Relaxed structures from a DFT study of SiHN(C(CH3)(NCH3))(CH3) adsorbed on Ir(111)

They can include metastable forms and reference structures, such as a clean host or a free molecule. Learned potentials proposed many of the starting structures, and made any amorphous part.

A slab (C4H10Ir96N2Si), relaxed in rev-vdW-DF2 with the first 64 atoms held:
113
Lattice="10.9144 0 0 -5.4572 9.4522 0 0 0 30" pbc="T T F"
Ir 1.364 0.788 6
Ir 4.093 0.788 6
Ir 6.822 0.788 6
Ir 9.55 0.788 6
Ir 0 3.151 6
Ir 2.729 3.151 6
Ir 5.457 3.151 6
Ir 8.186 3.151 6
Ir -1.364 5.514 6
Ir 1.364 5.514 6
Ir 4.093 5.514 6
Ir 6.822 5.514 6
Ir -2.729 7.877 6
Ir 0 7.877 6
Ir 2.729 7.877 6
Ir 5.457 7.877 6
Ir 0 0 8.228
Ir 2.729 0 8.228
Ir 5.457 0 8.228
Ir 8.186 0 8.228
Ir -1.364 2.363 8.228
Ir 1.364 2.363 8.228
Ir 4.093 2.363 8.228
Ir 6.822 2.363 8.228
Ir -2.729 4.726 8.228
Ir 0 4.726 8.228
Ir 2.729 4.726 8.228
Ir 5.457 4.726 8.228
Ir -4.093 7.089 8.228
Ir -1.364 7.089 8.228
Ir 1.364 7.089 8.228
Ir 4.093 7.089 8.228
Ir 0 1.575 10.456
Ir 2.729 1.575 10.456
Ir 5.457 1.575 10.456
Ir 8.186 1.575 10.456
Ir -1.364 3.938 10.456
Ir 1.364 3.938 10.456
Ir 4.093 3.938 10.456
Ir 6.822 3.938 10.456
Ir -2.729 6.301 10.456
Ir 0 6.301 10.456
Ir 2.729 6.301 10.456
Ir 5.457 6.301 10.456
Ir -4.093 8.665 10.456
Ir -1.364 8.665 10.456
Ir 1.364 8.665 10.456
Ir 4.093 8.665 10.456
Ir 1.364 0.788 12.684
Ir 4.093 0.788 12.684
Ir 6.822 0.788 12.684
Ir 9.55 0.788 12.684
Ir 0 3.151 12.684
Ir 2.729 3.151 12.684
Ir 5.457 3.151 12.684
Ir 8.186 3.151 12.684
Ir -1.364 5.514 12.684
Ir 1.364 5.514 12.684
Ir 4.093 5.514 12.684
Ir 6.822 5.514 12.684
Ir -2.729 7.877 12.684
Ir 0 7.877 12.684
Ir 2.729 7.877 12.684
Ir 5.457 7.877 12.684
Ir 2.731 0.006 14.897
Ir -1.354 2.364 14.895
Ir 1.377 2.373 14.907
Ir 4.094 2.366 14.894
Ir 6.823 2.364 14.891
Ir 0.01 4.727 14.891
Ir 2.738 4.72 14.925
Ir 5.455 4.739 14.916
Ir 8.184 4.723 14.905
Ir -1.362 7.085 14.894
Ir 1.389 7.07 14.927
Ir 4.094 7.077 14.923
Ir 6.8 7.072 14.931
Ir 0.004 9.45 14.898
Ir 2.734 9.447 14.89
Ir -5.451 9.451 14.897
Ir 2.74 1.543 17.088
Ir 5.483 1.548 17.08
Ir 0.005 1.567 17.082
Ir 8.2 1.571 17.075
Ir -1.353 3.929 17.082
Ir 4.187 3.871 17.138
Ir 6.857 3.913 17.078
Ir -2.705 6.296 17.07
Ir -0.018 6.304 17.066
Ir -4.077 8.678 17.073
Ir -1.356 8.657 17.077
Ir 1.371 8.678 17.075
Ir 4.103 8.701 17.07
Ir 1.317 3.918 17.175
Ir 2.728 6.346 17.152
Ir 5.47 6.298 17.206
Si 2.798 4.211 18.938
N 2.908 6.1 19.346
N 5.259 6.381 19.282
H 7.301 5.976 19.478
H 0.819 6.109 19.56
C 4.134 6.48 19.941
C 6.519 6.515 20.031
C 1.69 6.531 20.081
H -4.094 7.574 20.089
H 1.595 7.628 20.059
H 2.766 3.657 20.338
H 6.443 6.077 21.035
H 1.694 6.16 21.118
C 4.084 6.985 21.356
H 3.334 7.784 21.432
H 5.041 7.401 21.674
H 3.789 6.189 22.06

A slab (C4H10Ir96N2Si), relaxed in rev-vdW-DF2 with the first 64 atoms held:
113
Lattice="10.9144 0 0 -5.4572 9.4522 0 0 0 30" pbc="T T F"
Ir 1.364 0.788 6
Ir 4.093 0.788 6
Ir 6.822 0.788 6
Ir 9.55 0.788 6
Ir 0 3.151 6
Ir 2.729 3.151 6
Ir 5.457 3.151 6
Ir 8.186 3.151 6
Ir -1.364 5.514 6
Ir 1.364 5.514 6
Ir 4.093 5.514 6
Ir 6.822 5.514 6
Ir -2.729 7.877 6
Ir 0 7.877 6
Ir 2.729 7.877 6
Ir 5.457 7.877 6
Ir 0 0 8.228
Ir 2.729 0 8.228
Ir 5.457 0 8.228
Ir 8.186 0 8.228
Ir -1.364 2.363 8.228
Ir 1.364 2.363 8.228
Ir 4.093 2.363 8.228
Ir 6.822 2.363 8.228
Ir -2.729 4.726 8.228
Ir 0 4.726 8.228
Ir 2.729 4.726 8.228
Ir 5.457 4.726 8.228
Ir -4.093 7.089 8.228
Ir -1.364 7.089 8.228
Ir 1.364 7.089 8.228
Ir 4.093 7.089 8.228
Ir 0 1.575 10.456
Ir 2.729 1.575 10.456
Ir 5.457 1.575 10.456
Ir 8.186 1.575 10.456
Ir -1.364 3.938 10.456
Ir 1.364 3.938 10.456
Ir 4.093 3.938 10.456
Ir 6.822 3.938 10.456
Ir -2.729 6.301 10.456
Ir 0 6.301 10.456
Ir 2.729 6.301 10.456
Ir 5.457 6.301 10.456
Ir -4.093 8.665 10.456
Ir -1.364 8.665 10.456
Ir 1.364 8.665 10.456
Ir 4.093 8.665 10.456
Ir 1.364 0.788 12.684
Ir 4.093 0.788 12.684
Ir 6.822 0.788 12.684
Ir 9.55 0.788 12.684
Ir 0 3.151 12.684
Ir 2.729 3.151 12.684
Ir 5.457 3.151 12.684
Ir 8.186 3.151 12.684
Ir -1.364 5.514 12.684
Ir 1.364 5.514 12.684
Ir 4.093 5.514 12.684
Ir 6.822 5.514 12.684
Ir -2.729 7.877 12.684
Ir 0 7.877 12.684
Ir 2.729 7.877 12.684
Ir 5.457 7.877 12.684
Ir 5.466 0.019 14.916
Ir 9.542 2.345 14.914
Ir 1.367 2.355 14.899
Ir 4.113 2.354 14.902
Ir 6.828 2.351 14.908
Ir -0.006 4.723 14.89
Ir 2.737 4.733 14.894
Ir 5.484 4.709 14.936
Ir 8.169 4.707 14.926
Ir -1.362 7.086 14.893
Ir 1.374 7.09 14.885
Ir 4.091 7.096 14.903
Ir 6.822 7.084 14.894
Ir -2.724 9.45 14.911
Ir 2.731 9.443 14.913
Ir 5.454 9.446 14.891
Ir 0.049 1.576 17.074
Ir 2.745 1.565 17.085
Ir 8.233 1.603 17.098
Ir -1.328 3.938 17.068
Ir 1.366 3.932 17.078
Ir 4.052 3.942 17.056
Ir -2.72 6.309 17.078
Ir -0.005 6.278 17.072
Ir 2.73 6.269 17.077
Ir 5.457 6.324 17.083
Ir 1.287 8.595 17.123
Ir -4.092 8.658 17.087
Ir -1.381 8.651 17.086
Ir 5.482 1.555 17.214
Ir 6.8 3.97 17.217
Ir 4.138 8.649 17.201
Si 2.611 9.055 18.953
N 6.44 3.379 19.089
N 7.775 1.421 19.169
C 6.359 1.961 19.18
H 8.738 3.167 19.92
H 6.02 5.254 19.892
H 9.684 1.658 20.031
H 4.642 4.125 19.97
C 8.678 2.09 20.133
C 5.744 4.206 20.061
H 5.492 0.281 20.2
C 5.539 1.373 20.313
H 4.509 1.753 20.288
H 2.7 8.501 20.346
H 6.033 3.913 21.084
H 8.315 1.928 21.162
H 5.98 1.605 21.3

A slab (C4H10Ir96N2Si), relaxed in rev-vdW-DF2 with the first 64 atoms held:
113
Lattice="10.9144 0 0 -5.4572 9.4522 0 0 0 30" pbc="T T F"
Ir 1.364 0.788 6
Ir 4.093 0.788 6
Ir 6.822 0.788 6
Ir 9.55 0.788 6
Ir 0 3.151 6
Ir 2.729 3.151 6
Ir 5.457 3.151 6
Ir 8.186 3.151 6
Ir -1.364 5.514 6
Ir 1.364 5.514 6
Ir 4.093 5.514 6
Ir 6.822 5.514 6
Ir -2.729 7.877 6
Ir 0 7.877 6
Ir 2.729 7.877 6
Ir 5.457 7.877 6
Ir 0 0 8.228
Ir 2.729 0 8.228
Ir 5.457 0 8.228
Ir 8.186 0 8.228
Ir -1.364 2.363 8.228
Ir 1.364 2.363 8.228
Ir 4.093 2.363 8.228
Ir 6.822 2.363 8.228
Ir -2.729 4.726 8.228
Ir 0 4.726 8.228
Ir 2.729 4.726 8.228
Ir 5.457 4.726 8.228
Ir -4.093 7.089 8.228
Ir -1.364 7.089 8.228
Ir 1.364 7.089 8.228
Ir 4.093 7.089 8.228
Ir 0 1.575 10.456
Ir 2.729 1.575 10.456
Ir 5.457 1.575 10.456
Ir 8.186 1.575 10.456
Ir -1.364 3.938 10.456
Ir 1.364 3.938 10.456
Ir 4.093 3.938 10.456
Ir 6.822 3.938 10.456
Ir -2.729 6.301 10.456
Ir 0 6.301 10.456
Ir 2.729 6.301 10.456
Ir 5.457 6.301 10.456
Ir -4.093 8.665 10.456
Ir -1.364 8.665 10.456
Ir 1.364 8.665 10.456
Ir 4.093 8.665 10.456
Ir 1.364 0.788 12.684
Ir 4.093 0.788 12.684
Ir 6.822 0.788 12.684
Ir 9.55 0.788 12.684
Ir 0 3.151 12.684
Ir 2.729 3.151 12.684
Ir 5.457 3.151 12.684
Ir 8.186 3.151 12.684
Ir -1.364 5.514 12.684
Ir 1.364 5.514 12.684
Ir 4.093 5.514 12.684
Ir 6.822 5.514 12.684
Ir -2.729 7.877 12.684
Ir 0 7.877 12.684
Ir 2.729 7.877 12.684
Ir 5.457 7.877 12.684
Ir 1.374 2.349 14.892
Ir -1.355 2.361 14.901
Ir 4.095 2.358 14.904
Ir 6.827 2.375 14.905
Ir -0.008 4.711 14.919
Ir 2.731 4.729 14.889
Ir 5.463 4.738 14.895
Ir 8.186 4.718 14.886
Ir -1.382 7.07 14.929
Ir 1.367 7.094 14.899
Ir 4.092 7.103 14.885
Ir 6.824 7.08 14.925
Ir -2.724 9.427 14.899
Ir 0.003 9.449 14.903
Ir 5.468 9.431 14.909
Ir 8.198 0.041 14.957
Ir 0.072 1.516 17.073
Ir 2.747 1.546 17.083
Ir 5.449 1.552 17.081
Ir -1.262 3.876 17.115
Ir 1.404 3.923 17.073
Ir 4.078 3.917 17.074
Ir 6.758 3.934 17.091
Ir 0.047 6.298 17.077
Ir 2.727 6.296 17.075
Ir 5.368 6.264 17.131
Ir -1.324 8.656 17.086
Ir 1.378 8.671 17.091
Ir 4.089 8.668 17.087
Ir 8.202 1.628 17.204
Ir -2.624 6.226 17.157
Ir -4.064 8.649 17.207
N 8.665 3.172 18.809
Si 6.65 6.904 18.924
C 7.515 4.081 19.035
N -2.99 5.539 19.18
H -0.747 1.951 19.627
H -0.974 5.411 19.867
C 9.343 2.584 19.982
H 6.317 2.602 20.051
H 5.67 4.254 20.13
C 6.594 3.66 20.166
C -1.939 5.843 20.173
H -1.808 6.933 20.231
H 6.443 7.396 20.328
H 8.64 1.96 20.555
H -1.159 3.366 20.637
H 7.065 3.799 21.156
H -2.235 5.465 21.166

A slab (C4H10Ir96N2Si), relaxed in rev-vdW-DF2 with the first 64 atoms held:
113
Lattice="10.9144 0 0 -5.4572 9.4522 0 0 0 30" pbc="T T F"
Ir 1.364 0.788 6
Ir 4.093 0.788 6
Ir 6.822 0.788 6
Ir 9.55 0.788 6
Ir 0 3.151 6
Ir 2.729 3.151 6
Ir 5.457 3.151 6
Ir 8.186 3.151 6
Ir -1.364 5.514 6
Ir 1.364 5.514 6
Ir 4.093 5.514 6
Ir 6.822 5.514 6
Ir -2.729 7.877 6
Ir 0 7.877 6
Ir 2.729 7.877 6
Ir 5.457 7.877 6
Ir 0 0 8.228
Ir 2.729 0 8.228
Ir 5.457 0 8.228
Ir 8.186 0 8.228
Ir -1.364 2.363 8.228
Ir 1.364 2.363 8.228
Ir 4.093 2.363 8.228
Ir 6.822 2.363 8.228
Ir -2.729 4.726 8.228
Ir 0 4.726 8.228
Ir 2.729 4.726 8.228
Ir 5.457 4.726 8.228
Ir -4.093 7.089 8.228
Ir -1.364 7.089 8.228
Ir 1.364 7.089 8.228
Ir 4.093 7.089 8.228
Ir 0 1.575 10.456
Ir 2.729 1.575 10.456
Ir 5.457 1.575 10.456
Ir 8.186 1.575 10.456
Ir -1.364 3.938 10.456
Ir 1.364 3.938 10.456
Ir 4.093 3.938 10.456
Ir 6.822 3.938 10.456
Ir -2.729 6.301 10.456
Ir 0 6.301 10.456
Ir 2.729 6.301 10.456
Ir 5.457 6.301 10.456
Ir -4.093 8.665 10.456
Ir -1.364 8.665 10.456
Ir 1.364 8.665 10.456
Ir 4.093 8.665 10.456
Ir 1.364 0.788 12.684
Ir 4.093 0.788 12.684
Ir 6.822 0.788 12.684
Ir 9.55 0.788 12.684
Ir 0 3.151 12.684
Ir 2.729 3.151 12.684
Ir 5.457 3.151 12.684
Ir 8.186 3.151 12.684
Ir -1.364 5.514 12.684
Ir 1.364 5.514 12.684
Ir 4.093 5.514 12.684
Ir 6.822 5.514 12.684
Ir -2.729 7.877 12.684
Ir 0 7.877 12.684
Ir 2.729 7.877 12.684
Ir 5.457 7.877 12.684
Ir 5.454 0.005 14.904
Ir 8.187 0 14.896
Ir -1.365 2.369 14.899
Ir 1.372 2.367 14.893
Ir 4.103 2.388 14.932
Ir 6.826 2.356 14.877
Ir -0.007 4.728 14.9
Ir 2.748 4.72 14.917
Ir 5.473 4.714 14.933
Ir 8.181 4.731 14.914
Ir -1.361 7.084 14.882
Ir 1.368 7.086 14.9
Ir 4.117 7.069 14.927
Ir 6.82 7.071 14.926
Ir -5.452 9.446 14.898
Ir -2.723 9.449 14.886
Ir 0.009 1.571 17.077
Ir 2.73 1.559 17.064
Ir 5.48 1.558 17.079
Ir 8.198 1.556 17.075
Ir -1.323 3.919 17.098
Ir 1.351 3.936 17.07
Ir 6.857 3.87 17.14
Ir 0.01 6.307 17.075
Ir 2.697 6.323 17.073
Ir -4.082 8.695 17.075
Ir -1.357 8.663 17.076
Ir 1.365 8.666 17.08
Ir 4.091 8.678 17.076
Ir 4.09 3.937 17.211
Ir -2.69 6.344 17.162
Ir 5.411 6.317 17.166
Si 7.313 5.221 18.959
N 4.124 4.138 19.289
N 5.598 6.005 19.344
H 2.671 2.622 19.364
H -4.572 7.961 19.53
C 4.784 5.026 19.978
C 3.357 3.134 20.051
C 5.679 7.289 20.094
H 4.683 7.754 20.148
H 7.831 4.966 20.348
H 4.039 2.38 20.476
H 2.761 3.605 20.845
H 6.097 7.156 21.103
C 4.795 5.011 21.484
H 4.637 4.002 21.874
H 5.758 5.37 21.864
H 4.006 5.664 21.892

A slab (C4H10Ir96N2Si), relaxed in rev-vdW-DF2 with the first 64 atoms held:
113
Lattice="10.9144 0 0 -5.4572 9.4522 0 0 0 30" pbc="T T F"
Ir 1.364 0.788 6
Ir 4.093 0.788 6
Ir 6.822 0.788 6
Ir 9.55 0.788 6
Ir 0 3.151 6
Ir 2.729 3.151 6
Ir 5.457 3.151 6
Ir 8.186 3.151 6
Ir -1.364 5.514 6
Ir 1.364 5.514 6
Ir 4.093 5.514 6
Ir 6.822 5.514 6
Ir -2.729 7.877 6
Ir 0 7.877 6
Ir 2.729 7.877 6
Ir 5.457 7.877 6
Ir 0 0 8.228
Ir 2.729 0 8.228
Ir 5.457 0 8.228
Ir 8.186 0 8.228
Ir -1.364 2.363 8.228
Ir 1.364 2.363 8.228
Ir 4.093 2.363 8.228
Ir 6.822 2.363 8.228
Ir -2.729 4.726 8.228
Ir 0 4.726 8.228
Ir 2.729 4.726 8.228
Ir 5.457 4.726 8.228
Ir -4.093 7.089 8.228
Ir -1.364 7.089 8.228
Ir 1.364 7.089 8.228
Ir 4.093 7.089 8.228
Ir 0 1.575 10.456
Ir 2.729 1.575 10.456
Ir 5.457 1.575 10.456
Ir 8.186 1.575 10.456
Ir -1.364 3.938 10.456
Ir 1.364 3.938 10.456
Ir 4.093 3.938 10.456
Ir 6.822 3.938 10.456
Ir -2.729 6.301 10.456
Ir 0 6.301 10.456
Ir 2.729 6.301 10.456
Ir 5.457 6.301 10.456
Ir -4.093 8.665 10.456
Ir -1.364 8.665 10.456
Ir 1.364 8.665 10.456
Ir 4.093 8.665 10.456
Ir 1.364 0.788 12.684
Ir 4.093 0.788 12.684
Ir 6.822 0.788 12.684
Ir 9.55 0.788 12.684
Ir 0 3.151 12.684
Ir 2.729 3.151 12.684
Ir 5.457 3.151 12.684
Ir 8.186 3.151 12.684
Ir -1.364 5.514 12.684
Ir 1.364 5.514 12.684
Ir 4.093 5.514 12.684
Ir 6.822 5.514 12.684
Ir -2.729 7.877 12.684
Ir 0 7.877 12.684
Ir 2.729 7.877 12.684
Ir 5.457 7.877 12.684
Ir 5.457 0 14.912
Ir 1.375 2.361 14.893
Ir 4.106 2.395 14.933
Ir 6.826 2.355 14.876
Ir 9.548 2.365 14.896
Ir -0.005 4.731 14.897
Ir 2.744 4.726 14.9
Ir 5.469 4.734 14.911
Ir 8.179 4.732 14.917
Ir -4.084 7.075 14.914
Ir -1.357 7.083 14.892
Ir 1.387 7.073 14.939
Ir 4.104 7.074 14.909
Ir -5.451 9.442 14.898
Ir -2.719 9.446 14.892
Ir 2.728 9.446 14.9
Ir 0.01 1.562 17.076
Ir 2.738 1.568 17.077
Ir 5.465 1.576 17.084
Ir 8.188 1.561 17.074
Ir -1.337 3.916 17.086
Ir 1.325 3.906 17.061
Ir 6.831 3.882 17.116
Ir -0.002 6.296 17.082
Ir 5.46 6.363 17.149
Ir -4.074 8.686 17.081
Ir -1.362 8.656 17.082
Ir 1.37 8.659 17.084
Ir 4.089 8.696 17.062
Ir 4.084 3.944 17.192
Ir -2.712 6.328 17.186
Ir 2.713 6.26 17.18
N 3.675 5.254 18.815
Si 7.369 5.079 19.051
C 4.863 6.116 19.173
H 3.636 7.924 19.369
H 1.99 4.21 19.55
C 2.89 4.71 19.939
N 5.917 5.452 19.929
C 4.432 7.385 19.91
H 5.299 8.052 20.02
H -2.608 4.626 20.129
H 3.491 3.967 20.486
H 2.577 5.521 20.615
H 4.04 7.162 20.918
C 5.88 5.431 21.394
H 6.68 4.767 21.748
H 4.926 5.037 21.773
H 6.045 6.427 21.839
